Relaxed structures: Im-3m Ta(110) on R-3m CaGa2As2(11-20)

15 cells of Ta(110) on 2 of CaGa2As2(11-20), with [1-15] along [1-10-1]; the film is strained by +0.8% and −1.4% in the plane and +0.3% along its normal. The learned potential PET-MAD placed the film on the substrate, for up to three pairs of terminations. DFT then relaxed up to 6 Å on each side of the interface, with the rest of the substrate held and the rest of the film rigid, and the same atoms of each slab alone.

The interface (As48Ca24Ga48Ta75), relaxed in r2SCAN+rVV10:
195
Lattice="2.2956 8.2967 0 -13.7736 0 0 0 0 48" pbc="T T F"
As -8.13 1.868 7.315
As -1.244 1.868 7.315
As -10.244 6.44 7.306
As -3.357 6.44 7.306
Ca -10.333 0.003 7.53
Ca -3.446 0.003 7.53
Ga -6.114 2.981 7.788
Ga 0.772 2.981 7.788
Ga -12.251 5.299 7.774
Ga -5.364 5.299 7.774
Ca -6.89 0 9.312
Ca -0.003 0 9.312
Ga -9.12 2.933 9.344
Ga -2.233 2.933 9.344
Ga -9.244 5.369 9.336
Ga -2.357 5.369 9.336
As -11.467 1.905 9.415
As -4.58 1.905 9.415
As -6.891 6.387 9.401
As -0.004 6.387 9.401
As -8.052 1.905 11.41
As -1.165 1.905 11.41
Ga -12.666 2.927 11.423
Ga -5.779 2.927 11.423
Ga -5.703 5.376 11.417
Ga 1.184 5.376 11.417
As -10.313 6.39 11.407
As -3.426 6.39 11.407
Ca -8.035 8.291 11.42
Ca -1.148 8.291 11.42
Ca -6.887 0 13.385
Ca 0 0 13.385
As -11.478 1.917 13.385
As -4.591 1.917 13.385
Ga -9.182 2.937 13.385
Ga -2.296 2.937 13.385
Ga -9.182 5.36 13.385
Ga -2.296 5.36 13.385
As -6.887 6.379 13.385
As 0 6.379 13.385
Ca -10.33 0 15.374
Ca -3.443 0 15.374
As -8.035 1.917 15.374
As -1.148 1.917 15.374
Ga -12.626 2.937 15.374
Ga -5.739 2.937 15.374
Ga -5.739 5.36 15.374
Ga 1.148 5.36 15.374
As -10.33 6.379 15.374
As -3.443 6.379 15.374
Ca -6.887 0 17.362
Ca 0 0 17.362
As -11.478 1.917 17.362
As -4.591 1.917 17.362
Ga -9.182 2.937 17.362
Ga -2.296 2.937 17.362
Ga -9.182 5.36 17.362
Ga -2.296 5.36 17.362
As -6.887 6.379 17.362
As 0 6.379 17.362
Ca -10.33 0 19.35
Ca -3.443 0 19.35
As -8.035 1.917 19.35
As -1.148 1.917 19.35
Ga -12.626 2.937 19.35
Ga -5.739 2.937 19.35
Ga -5.739 5.36 19.35
Ga 1.148 5.36 19.35
As -10.33 6.379 19.35
As -3.443 6.379 19.35
Ca -6.887 0 21.338
Ca 0 0 21.338
As -11.478 1.917 21.338
As -4.591 1.917 21.338
Ga -9.182 2.937 21.338
Ga -2.296 2.937 21.338
Ga -9.182 5.36 21.338
Ga -2.296 5.36 21.338
As -6.887 6.379 21.338
As 0 6.379 21.338
Ca -10.33 0 23.326
Ca -3.443 0 23.326
As -8.035 1.917 23.326
As -1.148 1.917 23.326
Ga -12.626 2.937 23.326
Ga -5.739 2.937 23.326
Ga -5.739 5.36 23.326
Ga 1.148 5.36 23.326
As -10.33 6.379 23.326
As -3.443 6.379 23.326
Ga -9.27 2.951 25.182
Ga -2.36 3.002 25.243
Ga -9.137 5.33 25.218
Ca -11.474 8.292 25.221
As -11.464 1.863 25.311
Ga -2.241 5.405 25.292
As 0.023 6.369 25.342
As -6.893 6.453 25.291
Ca -4.596 8.289 25.276
As -4.628 1.896 25.413
As -1.127 1.954 27.124
As -10.374 6.285 27.123
As -8.282 2.103 27.243
Ga -5.98 3.112 27.181
Ga -5.604 5.496 27.209
Ga 1.096 5.252 27.316
Ga -12.54 2.792 27.363
As -3.26 6.289 27.373
Ca -7.996 7.972 27.616
Ca -3.578 0.554 28.041
Ca 1.978 8.085 28.76
Ca -6.84 0.296 28.86
Ga -9.391 3.015 29.339
As -11.706 1.337 29.425
Ga -1.224 2.754 29.435
Ga -2.981 4.715 29.356
As -0.183 6.216 29.37
Ga -9.889 5.747 29.461
As -6.204 6.337 29.524
As -5.284 2.708 29.597
Ta -3.104 2.837 31.397
Ta -12.342 2.906 31.404
Ta -5.366 4.572 31.436
Ta -0.824 4.578 31.396
Ta 1.57 6.147 31.448
Ta -9.96 7.79 31.427
Ta -0.727 7.866 31.44
Ta -9.949 1.202 31.473
Ta -7.578 2.731 31.485
Ta -7.807 6.085 31.493
Ta -3.115 6.287 31.529
Ta -5.32 1.074 31.591
Ta -0.76 1.183 31.592
Ta -9.967 4.358 31.594
Ta -5.43 7.848 31.628
Ta -12.262 1.201 33.79
Ta -3.061 1.187 33.819
Ta -5.362 2.85 33.826
Ta -0.779 2.863 33.792
Ta -12.266 4.5 33.795
Ta -7.689 4.46 33.826
Ta -3.079 4.512 33.793
Ta -5.398 6.144 33.84
Ta -9.98 6.152 33.83
Ta -0.769 6.173 33.798
Ta -7.698 7.807 33.827
Ta 1.528 7.812 33.833
Ta -7.673 1.177 33.866
Ta -9.981 2.805 33.865
Ta -3.072 7.792 33.885
Ta -9.97 1.179 36.148
Ta -5.378 1.179 36.148
Ta -0.787 1.179 36.148
Ta -12.265 2.839 36.148
Ta -7.674 2.839 36.148
Ta -3.083 2.839 36.148
Ta -9.97 4.498 36.148
Ta -5.378 4.498 36.148
Ta -0.787 4.498 36.148
Ta -7.674 6.157 36.148
Ta -3.083 6.157 36.148
Ta 1.508 6.157 36.148
Ta -9.97 7.817 36.148
Ta -5.378 7.817 36.148
Ta -0.787 7.817 36.148
Ta -12.264 1.179 38.517
Ta -7.673 1.179 38.517
Ta -3.081 1.179 38.517
Ta -9.968 2.838 38.517
Ta -5.377 2.838 38.517
Ta -0.786 2.838 38.517
Ta -12.264 4.497 38.517
Ta -7.673 4.497 38.517
Ta -3.081 4.497 38.517
Ta -9.968 6.157 38.517
Ta -5.377 6.157 38.517
Ta -0.786 6.157 38.517
Ta -7.672 7.816 38.517
Ta -3.081 7.816 38.517
Ta 1.51 7.816 38.517
Ta -9.963 1.178 40.728
Ta -5.372 1.178 40.728
Ta -0.78 1.178 40.728
Ta -12.258 2.837 40.728
Ta -7.667 2.837 40.728
Ta -3.076 2.837 40.728
Ta -9.963 4.497 40.728
Ta -5.372 4.497 40.728
Ta -0.78 4.497 40.728
Ta -7.667 6.156 40.728
Ta -3.076 6.156 40.728
Ta 1.515 6.156 40.728
Ta -9.963 7.815 40.728
Ta -5.372 7.815 40.728
Ta -0.78 7.815 40.728

The strained slab of Im-3m Ta(110) alone (Ta75), relaxed in r2SCAN+rVV10:
75
Lattice="2.2956 8.2967 0 -13.7736 0 0 0 0 22.4" pbc="T T F"
Ta -9.987 1.176 6.625
Ta -5.396 1.176 6.625
Ta -0.805 1.176 6.625
Ta -12.283 2.836 6.625
Ta -7.692 2.835 6.625
Ta -3.1 2.835 6.625
Ta -9.987 4.495 6.625
Ta -5.396 4.495 6.625
Ta -0.804 4.495 6.625
Ta -7.691 6.154 6.625
Ta -3.101 6.154 6.625
Ta 1.491 6.154 6.625
Ta -9.987 7.814 6.625
Ta -5.396 7.814 6.625
Ta -0.805 7.814 6.625
Ta -12.282 1.176 8.873
Ta -7.691 1.176 8.873
Ta -3.1 1.176 8.873
Ta -9.987 2.836 8.873
Ta -5.395 2.835 8.873
Ta -0.804 2.836 8.873
Ta -12.282 4.495 8.873
Ta -7.691 4.495 8.873
Ta -3.1 4.495 8.873
Ta -9.986 6.154 8.873
Ta -5.395 6.154 8.873
Ta -0.804 6.154 8.873
Ta -7.691 7.814 8.873
Ta -3.1 7.814 8.873
Ta 1.492 7.814 8.873
Ta -9.988 1.176 11.201
Ta -5.396 1.176 11.201
Ta -0.805 1.176 11.201
Ta -12.283 2.835 11.201
Ta -7.692 2.835 11.201
Ta -3.101 2.835 11.201
Ta -9.988 4.495 11.201
Ta -5.396 4.495 11.201
Ta -0.805 4.495 11.201
Ta -7.692 6.154 11.201
Ta -3.101 6.154 11.201
Ta 1.491 6.154 11.201
Ta -9.988 7.813 11.201
Ta -5.396 7.813 11.201
Ta -0.805 7.813 11.201
Ta -12.281 1.175 13.57
Ta -7.69 1.175 13.57
Ta -3.099 1.175 13.57
Ta -9.986 2.835 13.57
Ta -5.395 2.835 13.57
Ta -0.803 2.835 13.57
Ta -12.281 4.494 13.57
Ta -7.69 4.494 13.57
Ta -3.099 4.494 13.57
Ta -9.986 6.153 13.57
Ta -5.395 6.153 13.57
Ta -0.803 6.153 13.57
Ta -7.69 7.813 13.57
Ta -3.099 7.813 13.57
Ta 1.492 7.813 13.57
Ta -9.981 1.174 15.781
Ta -5.389 1.174 15.781
Ta -0.798 1.174 15.781
Ta -12.276 2.834 15.781
Ta -7.685 2.834 15.781
Ta -3.094 2.834 15.781
Ta -9.981 4.493 15.781
Ta -5.389 4.493 15.781
Ta -0.798 4.493 15.781
Ta -7.685 6.152 15.781
Ta -3.094 6.152 15.781
Ta 1.497 6.152 15.781
Ta -9.981 7.812 15.781
Ta -5.389 7.812 15.781
Ta -0.798 7.812 15.781
